Relaxed crystal structures

MnPdF4 (I41md), relaxed in r2SCAN+U:
{"group": "I4_1md", "cell": {"a": 7.013, "c": 6.638}, "sites": [["Pd", "4a", 0, 0, 0], ["Mn", "4a", 0, 0, 0.4978], ["F", "8b", 0, 0.3066, 0.993], ["F", "8b", 0, 0.3002, 0.5053]]}

MnPdF5 (C2/c), relaxed in r2SCAN+U:
{"group": "C2/c", "cell": {"a": 7.579, "b": 7.646, "c": 7.22, "beta": 117.68}, "sites": [["Mn", "4a", 0, 0, 0], ["Pd", "4b", 0, 0.5, 0], ["F", "4e", 0, 0.0767, 0.25], ["F", "8f", 0.3059, 0.9734, 0.1558], ["F", "8f", 0.0277, 0.2292, 0.9487]]}

MnPdF4 (I-4m2), relaxed in r2SCAN+U:
{"group": "I-4m2", "cell": {"a": 4.244, "c": 9.932}, "sites": [["Pd", "2a", 0, 0, 0], ["Mn", "2c", 0, 0.5, 0.25], ["F", "4e", 0, 0, 0.2198], ["F", "4f", 0, 0.5, 0.0332]]}

MnPdF4 (P21/c), relaxed in r2SCAN+U:
{"group": "P2_1/c", "cell": {"a": 5.334, "b": 5.265, "c": 5.242, "beta": 90.03}, "sites": [["Pd", "2a", 0, 0, 0], ["Mn", "2d", 0.5, 0, 0.5], ["F", "4e", 0.3463, 0.3399, 0.3361], ["F", "4e", 0.8302, 0.1531, 0.6504]]}

MnPdF4 (P2/c), relaxed in r2SCAN+U:
{"group": "P2/c", "cell": {"a": 4.863, "b": 6.001, "c": 5.486, "beta": 90.14}, "sites": [["Pd", "2e", 0, 0.1499, 0.25], ["Mn", "2f", 0.5, 0.65, 0.25], ["F", "4g", 0.2418, 0.1218, 0.9128], ["F", "4g", 0.2739, 0.3908, 0.423]]}
